Relaxed structures from a DFT study of these cases:
- an O vacancy with added H near the interface of amorphous Al2O3 on amorphous InGa3Zn2O8
- an O vacancy near the interface of amorphous Al2O3 on amorphous InGa3Zn2O8

They can include metastable forms and reference structures, such as a clean host or a free molecule. Learned potentials proposed many of the starting structures, and made any amorphous part.

A periodic cell (Al52Ga30HIn10O157Zn20, charge +3), relaxed in HSE06:
270
Lattice="11 0 0 0 11 0 0 0 25.3497" pbc="T T T"
Ga 8.363 3.834 0.192
O 7.848 9.372 0.224
O 0.29 9.899 0.31
In 2.523 3.834 0.375
Zn 7.254 0.242 0.542
Zn 3.615 0.708 0.711
Ga 5.579 5.165 0.911
O 5.909 7.127 0.882
Ga 9.56 9.109 0.941
O 3.714 5.419 1.038
Ga 3.191 7.189 0.985
O 8.847 5.436 1.125
In 10.845 6.132 1.128
O 5.784 3.137 1.195
O 1.391 7.694 1.189
O 9.008 2.826 1.609
O 0.36 1.008 1.737
Zn 10.952 2.898 1.684
O 2.946 2.324 1.754
Zn 1.482 9.66 1.907
O 3.183 10.442 2.109
O 6.293 0.352 2.202
O 9.826 7.724 2.314
O 9.033 10.426 2.264
O 0.647 4.562 2.387
Ga 6.052 2.086 2.639
O 3.88 7.78 2.603
O 5.99 5.44 2.77
Zn 8.239 6.402 2.755
Ga 5.62 7.303 2.863
Ga 10.36 0.345 3.124
Zn 8.631 3.699 3.224
O 7.227 7.994 3.28
Ga 2.746 2.042 3.53
In 7.273 10.021 3.482
O 0.438 9.803 3.647
Ga 3.704 10.225 3.81
O 4.634 2.498 3.904
Zn 4.792 4.564 3.912
Ga 10.741 8.032 3.854
O 7.285 2.43 3.975
O 1.093 6.828 3.981
Ga 1.246 4.945 4.095
O 10.038 1.703 4.343
O 8.716 5.24 4.288
Zn 3.02 7.172 4.278
O 5.389 9.988 4.468
O 1.664 3.072 4.568
O 2.7 0.58 4.665
O 3.142 5.194 4.708
O 5.044 7.287 5.083
O 2.993 8.975 5.081
O 8.459 10.629 5.124
Ga 8.353 1.524 5.241
Zn 1.211 9.584 5.479
Ga 5.469 2.446 5.59
O 5.903 4.239 5.675
O 10.428 8.262 5.686
Zn 10.813 2.925 5.752
O 0.558 4.836 5.905
Ga 4.745 8.905 5.933
In 7.87 4.957 6.177
O 6.728 1.344 6.299
Zn 4.868 5.893 6.324
O 8.868 2.917 6.487
In 2.447 3.962 6.507
Zn 2.39 0.852 6.646
In 9.05 9.4 6.729
O 3.968 2.291 6.786
Zn 10.861 6.458 6.755
O 4.785 10.422 7.056
O 1.334 10.294 7.238
O 1.108 2.404 7.293
O 7.077 9.055 7.294
O 9.127 5.981 7.413
Ga 6.594 10.854 7.405
O 6.278 6.035 7.647
O 3.693 5.103 7.711
O 1.254 7.26 7.871
O 8.632 0.194 8.031
O 4.114 8.139 7.988
In 8.038 2.255 8.443
Ga 0.995 8.944 8.429
Ga 4.5 1.813 8.513
O 10.105 9.06 8.621
Zn 2.91 6.646 8.659
Ga 4.161 9.835 8.738
O 6.146 1.08 8.811
In 6.183 7.755 8.808
Ga 5.426 4.801 8.889
O 3.31 0.476 8.966
Ga 0.331 2.634 8.971
O 7.11 4.005 8.981
Zn 8.777 5.19 9.151
O 9.674 3.286 9.421
O 4.442 3.256 9.615
O 0.075 0.923 9.721
Ga 9.519 10.891 9.729
O 1.536 3.828 9.771
O 5.544 9.547 9.947
O 4.911 6.22 10.014
O 7.777 7.242 10.019
Ga 9.455 7.942 9.995
O 1.857 9.324 10.144
Zn 1.81 0.274 10.154
O 10.136 6.283 10.266
O 8.22 1.043 10.532
Zn 6.376 0.22 10.655
O 2.198 6.625 10.67
Ga 3.012 3.294 10.759
O 9.625 9.502 11.043
In 0.597 5.201 11.139
O 2.431 1.658 11.451
H 5.931 7.875 11.525
In 9.165 2.56 11.646
Ga 3.936 6.29 11.56
Ga 1.91 8.211 11.665
Zn 7.843 6.331 11.823
O 3.45 4.545 12.04
O 5.328 1.064 12.084
O 10.995 3.401 12.1
O 8.259 4.49 12.109
O 6.01 7.282 12.285
Zn 3.689 0.472 12.678
Ga 0.994 1.5 12.729
O 3.395 7.661 12.742
O 10.271 0.927 12.808
O 0.536 8.307 12.901
Ga 9.808 9.191 12.878
O 8.506 7.856 13.004
O 0.594 5.614 13.206
O 2.033 10.924 13.336
Ga 6.263 1.866 13.432
O 8.09 2.118 13.581
O 6.061 3.682 13.604
Zn 4.2 4.112 13.737
Ga 6.848 8.382 13.664
Al 7.879 4.11 13.8
O 6.648 10.171 13.798
Al 0.201 4.032 13.898
O 1.417 2.698 13.986
Al 0.666 7.033 14.2
O 9.716 10.02 14.498
Ga 9.459 0.934 14.603
O 9.546 4.029 14.589
Al 3.741 7.546 14.638
O 7.506 5.651 14.719
O 4.246 5.765 14.854
O 5.792 7.656 15.035
O 3.449 9.306 15.021
O 5.534 1.405 15.111
O 2.127 6.827 15.104
Al 2.068 10.448 15.071
O 10.358 7.275 15.318
Al 6.504 10.905 15.372
O 3.359 3.47 15.46
Al 5.89 5.839 15.584
O 0.905 4.316 15.706
Al 8.786 6.501 15.705
O 10.576 1.932 15.846
Al 1.544 2.515 15.773
Al 2.574 5.172 15.773
O 8.092 0.433 15.928
O 2.362 0.947 15.941
O 8.29 8.226 16.049
Al 10.011 8.981 15.986
O 0.762 9.634 15.975
Al 4.833 2.742 16.166
Al 9.811 3.554 16.373
O 5.857 4.179 16.429
O 5.786 9.804 16.506
Al 4.125 9.324 16.684
Al 6.642 8.227 16.751
O 9.038 5.191 16.901
O 8.137 2.898 16.973
O 4.132 7.625 16.991
O 6.752 6.396 17.139
Al 7.364 4.464 17.349
Al 8.056 1.24 17.505
O 2.642 5.326 17.523
O 4.404 1.97 17.643
O 2.988 10.204 17.573
O 1.659 2.582 17.692
Al 1.245 9.631 17.713
Al 2.793 1.022 17.868
O 10.283 9.137 18.024
O 10.444 3.486 18.144
Al 2.962 6.976 18.129
O 1.501 7.97 18.2
O 6.625 0.628 18.325
Al 1.319 4.345 18.332
O 1.026 0.221 18.524
O 9.48 0.835 18.463
Al 0.046 1.812 18.491
O 6.949 8.545 18.466
O 0.238 5.732 18.576
Al 9.574 5.076 18.928
Al 7.358 6.844 18.935
Al 10.871 7.441 18.93
O 9.111 6.882 19.041
O 7.596 4.821 19.066
Al 5.229 1.572 19.2
Al 9.566 10.258 19.309
Al 6.476 10.074 19.383
O 3.501 0.937 19.629
O 4.826 9.36 19.649
O 3.564 6.79 19.755
O 2.024 4.239 20.038
O 6.048 2.933 20.125
O 6.073 6.466 20.108
O 0.613 1.901 20.194
O 8.073 10.094 20.202
Al 1.116 0.151 20.44
Al 6.244 4.718 20.525
O 5.809 0.478 20.617
Al 5.005 7.849 20.639
O 2.232 9.742 20.589
O 9.876 4.707 20.651
O 0.291 7.506 20.65
O 10.568 10.324 20.721
Al 3.898 10.497 20.658
Al 3.047 5.504 20.819
Al 1.425 3.026 21.214
O 4.476 4.636 21.437
Al 6.668 1.833 21.467
Al 0.138 5.83 21.503
Al 1.828 8.146 21.519
O 6.327 8.633 21.629
O 1.883 6.243 21.906
O 3.69 8.134 21.907
Al 7.715 9.586 21.868
O 8.345 2.34 21.958
O 7.281 4.876 22.027
Al 8.973 4.208 22.126
O 1.112 0.408 22.246
O 2.789 2.429 22.229
O 0.516 3.965 22.359
Al 10.731 10.189 22.549
O 4.014 10.914 22.481
Al 4.226 3.365 22.648
O 9.207 9.066 22.675
O 5.71 2.427 22.838
O 9.896 6.025 22.756
O 7.212 0.083 22.861
Al 2.578 0.809 23.035
O 0.902 8.834 23.023
Al 8.553 1.358 23.448
Al 6.662 5.748 23.445
Al 9.338 7.481 23.49
Al 4.265 7.902 23.527
Al 5.478 10.757 23.493
O 5.11 6.415 23.635
O 10.06 0.478 23.859
O 9.349 3.746 23.922
Al 0.111 3.951 24.032
O 7.681 7.102 23.98
O 5.441 9.118 24.197
O 4.101 3.401 24.415
O 2.194 0.541 24.71
Al 5.785 2.577 24.739
O 2.914 8.018 24.677
O 7.599 1.923 24.845
O 6.688 4.515 24.79
Al 1.071 8.41 24.765
O 5.247 0.797 24.931
O 0.978 5.14 24.997
O 10.3 7.728 24.97
Al 6.688 8.148 25.03
O 0.611 2.6 25.071
Al 0.464 0.751 25.223

A periodic cell (Al52Ga30HIn10O157Zn20, charge +1), relaxed in HSE06:
270
Lattice="11 0 0 0 11 0 0 0 25.3497" pbc="T T T"
Ga 8.361 3.929 0.215
O 7.841 9.359 0.23
O 0.264 9.899 0.284
In 2.518 3.885 0.385
Zn 7.444 0.284 0.687
Zn 3.576 0.708 0.679
O 5.642 7.167 0.748
Ga 5.534 5.213 0.95
Ga 9.56 9.093 0.927
Ga 3.407 7.301 0.968
O 3.675 5.449 1.105
O 5.763 3.172 1.203
O 8.908 5.494 1.15
In 10.937 6.19 1.221
O 1.49 7.709 1.171
O 8.984 2.868 1.596
Zn 10.93 2.9 1.641
O 0.329 1.011 1.716
O 2.933 2.321 1.701
O 3.241 10.223 1.848
Zn 1.437 9.661 1.88
O 6.25 0.359 2.228
O 8.956 10.535 2.163
O 9.85 7.8 2.332
O 0.683 4.511 2.37
Ga 6.028 2.111 2.639
O 3.909 7.825 2.707
O 5.97 5.491 2.793
Zn 8.275 6.428 2.772
Ga 10.277 0.411 3.095
O 7.225 8.015 3.128
Ga 5.588 7.287 3.239
Zn 8.658 3.715 3.25
Ga 2.773 2.047 3.482
Ga 3.84 9.991 3.534
In 7.277 10.018 3.494
O 0.345 9.851 3.577
O 7.285 2.473 3.93
O 4.619 2.559 3.884
Zn 4.762 4.599 3.946
O 0.935 6.769 3.916
Ga 10.676 8.093 3.963
Ga 1.212 4.868 4.096
Zn 2.81 7.153 4.24
O 2.846 0.435 4.295
O 10.004 1.804 4.298
O 8.659 5.256 4.317
O 5.412 9.815 4.449
O 1.713 2.999 4.609
O 3.074 5.228 4.685
O 2.96 8.927 4.982
O 8.542 10.682 5.035
O 5.11 7.218 5.096
Zn 1.519 10.248 5.082
Ga 8.293 1.546 5.205
Ga 5.374 2.459 5.602
O 5.851 4.239 5.697
O 10.095 8.128 5.679
Zn 10.737 2.909 5.846
O 0.497 4.765 5.858
Ga 4.597 8.831 5.95
O 6.601 1.224 6.124
In 7.814 4.961 6.227
Zn 4.824 5.918 6.429
O 8.773 2.864 6.499
In 2.407 3.99 6.537
Zn 10.785 6.435 6.666
O 3.916 2.341 6.806
In 9.077 9.573 6.768
O 0.992 10.434 6.87
O 4.498 10.447 6.994
Zn 2.2 0.894 7.232
O 7.067 9.207 7.304
Ga 6.282 10.848 7.303
O 1.032 2.492 7.427
O 9.184 5.791 7.462
O 1.353 7.185 7.565
O 6.328 6.045 7.658
O 3.651 5.112 7.752
O 4.258 8.051 7.756
Ga 0.986 8.907 7.931
O 8.92 0.272 8.107
Ga 4.524 1.938 8.537
In 8.081 2.201 8.488
O 10.19 8.936 8.52
O 6.159 1.113 8.712
Zn 2.888 6.714 8.746
Ga 3.923 9.752 8.677
In 6.198 7.825 8.828
O 3.245 0.703 8.927
Ga 5.485 4.858 8.938
O 7.145 3.985 9.002
Ga 0.396 2.652 9.183
Zn 8.843 5.113 9.217
O 2.19 9.382 9.248
O 9.688 3.213 9.519
O 4.53 3.328 9.69
O 5.416 9.633 9.785
Ga 9.615 10.931 9.83
O 0.216 0.914 9.914
O 1.608 3.896 9.862
Ga 9.554 7.91 9.928
O 4.867 6.309 9.957
O 7.831 7.316 9.976
Zn 1.917 0.079 10.254
O 10.138 6.231 10.324
Zn 6.337 0.193 10.594
O 8.211 1.001 10.58
O 2.17 6.851 10.713
Ga 3.091 3.347 10.837
O 9.79 9.459 11.023
In 0.733 5.338 11.216
O 2.488 1.693 11.497
H 2.612 9.755 11.533
In 9.179 2.577 11.683
Zn 7.827 6.311 11.748
Ga 4.395 6.378 11.755
Ga 2.142 8.265 11.924
O 5.331 1.021 12.075
O 0.029 3.464 12.104
O 8.239 4.454 12.127
O 3.559 4.654 12.055
O 6.054 6.902 12.398
Zn 3.671 0.406 12.668
Ga 1.021 1.555 12.736
O 10.28 1.005 12.834
Ga 9.83 9.094 12.878
O 3.511 7.536 12.972
O 8.483 7.829 12.977
O 0.599 8.298 13.017
O 0.644 5.62 13.296
Ga 6.234 1.86 13.42
O 2.006 0.043 13.469
Ga 6.727 8.229 13.54
O 8.06 2.1 13.608
O 6.031 3.666 13.659
Zn 4.166 4.138 13.779
Al 7.862 4.095 13.819
O 6.569 10.028 13.775
Al 0.188 4.035 13.9
O 1.406 2.736 14.032
Al 0.7 7.032 14.293
O 9.716 10.002 14.471
Ga 9.457 0.921 14.595
O 9.546 4.004 14.602
O 7.519 5.604 14.789
Al 3.762 7.51 14.831
O 4.228 5.71 15.004
O 5.52 1.35 15.101
O 5.791 7.61 15.098
O 3.412 9.311 15.095
Al 2.043 10.464 15.134
O 2.117 6.802 15.251
Al 6.488 10.828 15.314
O 10.35 7.264 15.36
O 3.341 3.429 15.504
Al 5.902 5.789 15.621
Al 8.783 6.488 15.749
Al 1.525 2.499 15.811
O 0.872 4.289 15.806
Al 2.568 5.127 15.844
O 8.069 0.384 15.906
O 10.572 1.901 15.878
O 2.345 0.942 16.032
Al 9.989 8.98 15.975
O 0.725 9.648 16.028
O 8.301 8.211 16.106
Al 4.832 2.692 16.171
Al 9.836 3.543 16.385
O 5.865 4.122 16.471
O 5.777 9.794 16.523
Al 6.635 8.209 16.745
Al 4.112 9.352 16.743
O 9.044 5.169 16.936
O 8.155 2.864 16.972
O 4.088 7.635 16.994
O 6.746 6.366 17.172
Al 7.375 4.418 17.367
Al 8.043 1.201 17.481
O 2.64 5.295 17.589
O 2.961 10.195 17.647
O 4.402 1.938 17.662
O 1.641 2.571 17.748
Al 1.215 9.624 17.761
Al 2.776 1.022 17.91
Al 2.93 6.965 18.138
O 10.274 9.122 18.084
O 10.426 3.474 18.182
O 1.479 7.957 18.228
O 6.623 0.608 18.34
Al 1.284 4.331 18.353
O 9.459 0.817 18.468
Al 0.022 1.803 18.516
O 6.921 8.524 18.474
O 0.993 0.216 18.568
O 0.216 5.728 18.599
Al 9.555 5.062 18.947
Al 7.337 6.825 18.936
Al 10.841 7.436 18.95
O 7.593 4.784 19.086
O 9.086 6.866 19.067
Al 5.228 1.549 19.215
Al 9.552 10.252 19.332
Al 6.465 10.052 19.396
O 4.802 9.355 19.638
O 3.489 0.937 19.664
O 3.551 6.786 19.76
O 6.049 2.906 20.138
O 1.985 4.239 20.066
O 6.049 6.437 20.098
O 0.575 1.902 20.229
O 8.06 10.081 20.215
Al 1.082 0.155 20.465
Al 6.229 4.696 20.53
O 5.801 0.457 20.628
Al 4.992 7.833 20.621
O 2.194 9.745 20.592
O 9.863 4.703 20.673
O 0.268 7.503 20.67
Al 3.871 10.473 20.671
Al 3.031 5.496 20.82
O 10.536 10.327 20.757
Al 1.397 3.029 21.24
O 4.454 4.6 21.403
Al 6.658 1.81 21.485
Al 0.124 5.831 21.523
Al 1.81 8.15 21.524
O 6.33 8.607 21.587
O 1.88 6.251 21.912
O 3.675 8.183 21.874
Al 7.696 9.576 21.879
O 8.332 2.342 21.98
O 7.265 4.874 22.036
Al 8.95 4.208 22.141
O 2.768 2.439 22.25
O 1.09 0.407 22.264
O 0.501 3.984 22.384
O 3.998 10.924 22.483
Al 10.71 10.18 22.575
Al 4.216 3.371 22.655
O 9.182 9.059 22.706
O 7.191 0.096 22.848
O 5.701 2.434 22.849
O 9.873 6.036 22.768
Al 2.562 0.813 23.036
O 0.896 8.83 23.031
Al 6.644 5.762 23.445
Al 8.52 1.354 23.467
O 5.079 6.402 23.465
Al 9.322 7.477 23.535
Al 4.283 7.918 23.477
Al 5.46 10.801 23.517
O 10.028 0.476 23.866
O 9.318 3.774 23.939
O 7.654 7.108 24.024
Al 0.083 3.977 24.054
O 5.456 9.139 24.143
O 4.1 3.458 24.416
O 2.953 8.035 24.638
O 2.151 0.548 24.694
Al 5.765 2.582 24.767
O 6.683 4.568 24.826
Al 1.109 8.396 24.772
O 5.182 0.842 24.919
O 7.576 1.901 24.871
O 0.955 5.153 25.018
O 10.323 7.713 24.986
O 0.573 2.603 25.053
Al 6.644 8.174 25.055
Al 0.435 0.756 25.208

A periodic cell (Al52Ga30HIn10O157Zn20, charge +1), relaxed in HSE06:
270
Lattice="11 0 0 0 11 0 0 0 25.3497" pbc="T T T"
Ga 8.375 3.905 0.215
O 7.868 9.346 0.241
O 0.285 9.888 0.289
In 2.533 3.881 0.412
Zn 7.482 0.271 0.648
Zn 3.599 0.661 0.656
O 5.616 7.191 0.74
Ga 5.546 5.223 0.929
Ga 9.592 9.064 0.936
Ga 3.447 7.321 0.98
O 3.693 5.452 1.127
O 5.805 3.151 1.203
O 8.961 5.456 1.155
In 10.988 6.165 1.227
O 1.52 7.695 1.178
O 8.995 2.83 1.598
O 0.376 0.986 1.732
O 2.99 2.283 1.673
Zn 10.937 2.871 1.652
O 3.3 10.114 1.752
Zn 1.463 9.654 1.886
O 6.29 0.301 2.183
O 9.011 10.497 2.181
O 0.768 4.46 2.348
O 9.899 7.768 2.34
Ga 6.067 2.045 2.606
O 6.001 5.471 2.765
Zn 8.332 6.404 2.766
O 3.939 7.81 2.763
Ga 10.349 0.347 3.114
O 7.258 7.971 3.108
Zn 8.639 3.675 3.24
Ga 5.626 7.244 3.279
Ga 2.834 1.97 3.447
Ga 3.873 9.858 3.458
In 7.317 9.975 3.461
O 0.415 9.802 3.611
Zn 4.78 4.506 3.849
O 7.322 2.369 3.924
O 4.671 2.471 3.859
O 0.979 6.698 3.918
Ga 10.742 8.047 3.973
Ga 1.293 4.791 4.085
O 2.881 0.321 4.158
O 10.062 1.71 4.341
O 8.701 5.209 4.299
Zn 2.828 7.113 4.302
O 5.443 9.771 4.41
O 1.796 2.922 4.584
O 3.144 5.179 4.667
O 5.19 7.185 5.131
O 2.993 8.886 5.054
O 8.532 10.606 5.059
Ga 8.345 1.477 5.21
Zn 1.622 10.303 5.151
Ga 5.459 2.408 5.574
O 5.916 4.192 5.57
O 10.091 7.989 5.664
O 0.555 4.645 5.831
Zn 10.745 2.851 5.868
Ga 4.67 8.809 5.93
O 6.692 1.214 6.204
In 7.834 4.908 6.19
Zn 4.811 5.764 6.326
O 8.804 2.823 6.494
In 2.454 3.79 6.532
Zn 10.773 6.271 6.614
In 9.178 9.524 6.747
O 4.051 2.344 6.78
O 0.653 10.231 6.77
O 4.644 10.387 7.02
Ga 6.42 10.799 7.338
O 7.152 9.133 7.383
O 0.986 2.429 7.503
O 9.19 5.683 7.472
O 1.384 6.979 7.494
O 6.328 5.872 7.574
O 3.674 5.013 7.714
O 4.325 8.012 7.777
Ga 0.89 8.661 7.808
Zn 1.443 0.558 7.9
O 8.886 0.233 8.13
Ga 4.426 1.776 8.48
In 8.077 2.192 8.469
O 10.159 8.789 8.497
Ga 3.855 9.711 8.581
Zn 2.939 6.632 8.692
In 6.252 7.63 8.68
O 6.114 1.005 8.772
Ga 5.435 4.721 8.904
O 3.159 0.555 8.964
O 2.112 9.307 8.997
O 7.13 3.918 9.068
Ga 0.403 2.713 9.277
Zn 8.829 5.109 9.263
O 4.487 3.188 9.649
O 9.677 3.187 9.553
O 0.321 0.799 9.745
O 1.629 3.949 9.872
O 4.897 6.222 9.895
O 7.82 7.198 9.935
O 5.316 9.598 9.944
Ga 9.609 10.951 9.852
Ga 9.526 7.873 9.954
O 10.213 6.234 10.306
Zn 1.931 10.706 10.515
O 8.242 1.057 10.594
Zn 6.366 0.429 10.663
O 2.355 6.92 10.731
H 5.09 9.083 10.731
Ga 3.097 3.32 10.84
O 9.693 9.461 10.999
In 0.832 5.429 11.237
O 2.445 1.716 11.514
Ga 4.152 6.483 11.643
In 9.15 2.674 11.703
Zn 7.606 6.35 11.757
Ga 2.123 8.584 11.895
O 3.505 4.683 12.025
O 5.285 1.086 12.101
O 0.002 3.551 12.081
O 8.154 4.53 12.123
O 5.858 7.16 12.236
Zn 3.607 0.377 12.595
O 10.255 1.072 12.803
Ga 1.014 1.564 12.76
O 8.362 7.875 12.946
Ga 9.764 9.086 12.869
O 3.385 7.666 12.989
O 0.52 8.322 12.968
O 0.707 5.651 13.308
O 1.968 0.053 13.501
Ga 6.183 1.916 13.461
Ga 6.621 8.321 13.512
O 8.02 2.155 13.6
O 5.986 3.722 13.672
Zn 4.123 4.214 13.759
Al 7.818 4.151 13.822
O 6.501 10.12 13.774
Al 0.165 4.081 13.873
O 1.368 2.776 14.031
Al 0.7 7.094 14.26
O 9.674 10.045 14.437
Ga 9.426 0.965 14.576
O 9.518 4.068 14.573
O 7.469 5.662 14.772
Al 3.705 7.576 14.812
O 4.183 5.777 14.986
O 5.491 1.413 15.137
O 5.757 7.666 15.08
O 3.392 9.364 15.131
Al 2.027 10.511 15.172
O 2.074 6.873 15.288
O 10.315 7.314 15.296
Al 6.45 10.887 15.334
O 3.302 3.492 15.501
Al 5.854 5.85 15.625
Al 8.755 6.536 15.719
Al 1.494 2.55 15.811
O 0.827 4.329 15.815
Al 2.521 5.186 15.842
O 8.046 0.429 15.898
O 10.537 1.947 15.854
Al 9.964 9.023 15.935
O 2.322 1 16.045
O 0.685 9.698 16.034
O 8.286 8.258 16.102
Al 4.789 2.761 16.184
Al 9.824 3.6 16.367
O 5.828 4.186 16.475
O 5.758 9.835 16.534
Al 6.62 8.256 16.746
Al 4.095 9.384 16.774
O 8.13 2.915 16.949
O 9.022 5.222 16.91
O 4.09 7.67 17.02
O 6.727 6.419 17.164
Al 7.357 4.47 17.351
Al 8.028 1.253 17.473
O 2.62 5.332 17.589
O 2.928 10.239 17.648
O 4.373 1.998 17.675
O 1.61 2.614 17.756
Al 1.179 9.658 17.772
Al 2.75 1.068 17.917
Al 2.916 6.999 18.144
O 10.267 9.156 18.109
O 10.393 3.514 18.176
O 1.467 7.993 18.232
O 6.608 0.653 18.332
Al 1.268 4.371 18.357
O 9.438 0.86 18.468
Al 10.998 1.849 18.529
O 6.914 8.568 18.475
O 0.969 0.257 18.575
O 0.199 5.764 18.596
Al 9.539 5.097 18.947
Al 7.327 6.867 18.932
Al 10.827 7.473 18.958
O 7.583 4.823 19.072
O 9.073 6.9 19.075
Al 5.215 1.59 19.215
Al 9.543 10.295 19.336
Al 6.457 10.096 19.397
O 4.794 9.39 19.633
O 3.475 0.97 19.668
O 3.541 6.815 19.765
O 6.048 2.943 20.134
O 1.976 4.271 20.068
O 6.044 6.47 20.098
O 0.561 1.936 20.238
O 8.052 10.118 20.216
Al 1.07 0.185 20.468
Al 6.23 4.729 20.528
O 5.798 0.496 20.623
Al 4.986 7.865 20.617
O 2.183 9.77 20.591
O 9.864 4.727 20.668
O 0.265 7.526 20.677
Al 3.856 10.502 20.664
Al 3.029 5.521 20.824
O 10.524 10.36 20.766
Al 1.399 3.055 21.243
O 4.452 4.625 21.404
Al 6.662 1.846 21.475
Al 0.123 5.852 21.523
Al 1.81 8.17 21.526
O 6.325 8.64 21.583
O 1.876 6.271 21.919
O 3.675 8.203 21.876
Al 7.705 9.59 21.875
O 8.34 2.36 21.971
O 7.273 4.892 22.032
Al 8.965 4.233 22.143
O 1.091 0.431 22.264
O 2.771 2.467 22.258
O 0.492 3.996 22.386
O 4 10.943 22.473
Al 10.715 10.191 22.58
Al 4.222 3.4 22.663
O 9.187 9.064 22.706
O 7.203 0.106 22.846
O 5.709 2.461 22.845
O 9.864 6.045 22.764
Al 2.567 0.833 23.031
O 0.904 8.847 23.036
Al 6.658 5.773 23.445
Al 8.534 1.366 23.452
O 5.092 6.41 23.462
Al 9.328 7.486 23.542
Al 4.29 7.925 23.474
Al 5.47 10.805 23.493
O 10.033 0.475 23.871
O 9.329 3.775 23.939
O 7.66 7.117 24.036
Al 0.095 3.962 24.061
O 5.465 9.15 24.137
O 4.117 3.475 24.427
O 2.966 8.029 24.637
O 2.16 0.546 24.685
Al 5.772 2.58 24.763
O 6.701 4.585 24.833
Al 1.131 8.392 24.774
O 5.199 0.843 24.898
O 7.593 1.908 24.861
O 0.982 5.137 25.011
O 10.345 7.703 24.988
O 0.569 2.587 25.065
Al 6.647 8.187 25.056
Al 0.452 0.743 25.213
